Relaxed crystal structures

Ni(NH3)2I2 (Imm2), relaxed in r2SCAN+rVV10:
{"group": "Imm2", "cell": {"a": 5.777, "b": 8.861, "c": 5.766}, "sites": [["Ni", "2a", 0, 0, 0], ["I", "2a", 0, 0, 0.5037], ["I", "2b", 0.5, 0, 1.0024], ["N", "4d", 0, 0.2226, 0.9997], ["H", "4d", 0, 0.2688, 0.1622], ["H", "8e", 0.1407, 0.2681, 0.9192]]}

Ni(NH3)2I2 (Imm2), relaxed in r2SCAN+rVV10:
{"group": "Imm2", "cell": {"a": 4.561, "b": 9.043, "c": 8.233}, "sites": [["Ni", "2a", 0, 0, 0], ["I", "2a", 0, 0, 0.3248], ["I", "2b", 0.5, 0, 0.8293], ["N", "4d", 0, 0.2121, 0.0004], ["H", "4d", 0, 0.2539, 0.1155], ["H", "8e", 0.1778, 0.2575, 0.9439]]}

Ni(NH3)2Cl2 (Imm2), relaxed in r2SCAN+rVV10:
{"group": "Imm2", "cell": {"a": 5.106, "b": 8.32, "c": 5.073}, "sites": [["Ni", "2a", 0, 0, 0], ["Cl", "2a", 0, 0, 0.501], ["Cl", "2b", 0.5, 0, 1.0014], ["N", "4d", 0, 0.2383, -0.0004], ["H", "4d", 0, 0.2912, 0.1816], ["H", "8e", 0.1578, 0.2881, 0.9081]]}

Ni(NH3)2I2 (Cm), relaxed in r2SCAN+rVV10:
{"group": "Im", "cell": {"a": 5.249, "b": 5.494, "c": 11.186, "beta": 92.37}, "sites": [["Ni", "2a", 0, 0, 0], ["I", "2a", 0.9158, 0, 0.2304], ["I", "2a", 0.948, 0.5, 1.007], ["N", "2a", 0.3815, 0, -0.01], ["N", "2a", 0.9391, 0, 0.8203], ["H", "2a", 0.4728, 0, 0.0724], ["H", "4b", 0.4401, 0.1509, 0.9456], ["H", "2a", 0.7544, 0, 0.7882], ["H", "4b", 0.0229, 0.1496, 0.7846]]}

Ni(NH3)2Cl2 (Cm), relaxed in r2SCAN+rVV10:
{"group": "Cm", "cell": {"a": 10.806, "b": 4.763, "c": 5.001, "beta": 115.46}, "sites": [["Ni", "2a", 0, 0, 0], ["N", "2a", 0.0102, 0, 0.4111], ["N", "2a", 0.2051, 0, 0.1317], ["H", "2a", 0.2569, 0, 0.3569], ["H", "2a", 0.9175, 0, 0.4192], ["H", "4b", 0.0633, 0.1742, 0.5191], ["H", "4b", 0.2359, 0.172, 0.0546], ["Cl", "2a", 0.4979, 0, 0.9411], ["Cl", "2a", 0.7672, 0, 0.6974]]}

Ni(NH3)2Br2 (Cm), relaxed in r2SCAN+rVV10:
{"group": "Cm", "cell": {"a": 11.315, "b": 5.071, "c": 5.099, "beta": 114.75}, "sites": [["Ni", "2a", 0, 0, 0], ["N", "2a", 0.0104, 0, 0.4027], ["N", "2a", 0.1942, 0, 0.1175], ["H", "2a", 0.2441, 0, 0.3368], ["H", "2a", 0.9216, 0, 0.4097], ["H", "4b", 0.0599, 0.1637, 0.5091], ["H", "4b", 0.2242, 0.1619, 0.0427], ["Br", "2a", 0.4949, 0, 0.9398], ["Br", "2a", 0.7665, 0, 0.6897]]}

Ni(NH3)2Cl2 (Cm), relaxed in HSE06+D3:
{"group": "Cm", "cell": {"a": 10.829, "b": 4.766, "c": 5.109, "beta": 115.71}, "sites": [["Ni", "2a", 0, 0, 0], ["N", "2a", 0.012, 0, 0.4043], ["N", "2a", 0.2054, 0, 0.123], ["H", "2a", 0.259, 0, 0.3429], ["H", "2a", 0.9205, 0, 0.415], ["H", "4b", 0.0655, 0.173, 0.5104], ["H", "4b", 0.2348, 0.1713, 0.0454], ["Cl", "2a", 0.4976, 0, 0.9271], ["Cl", "2a", 0.767, 0, 0.694]]}

Ni(NH3)2Cl2 (C2/m), relaxed in HSE06+D3:
{"group": "C2/m", "cell": {"a": 7.927, "b": 7.867, "c": 3.648, "beta": 92.09}, "sites": [["Ni", "2a", 0, 0, 0], ["N", "4i", 0.2564, 0, 0.0181], ["H", "4i", 0.3055, 0, 0.7659], ["H", "8j", 0.1943, 0.3963, 0.8501], ["Cl", "4h", 0, 0.2141, 0.5]]}
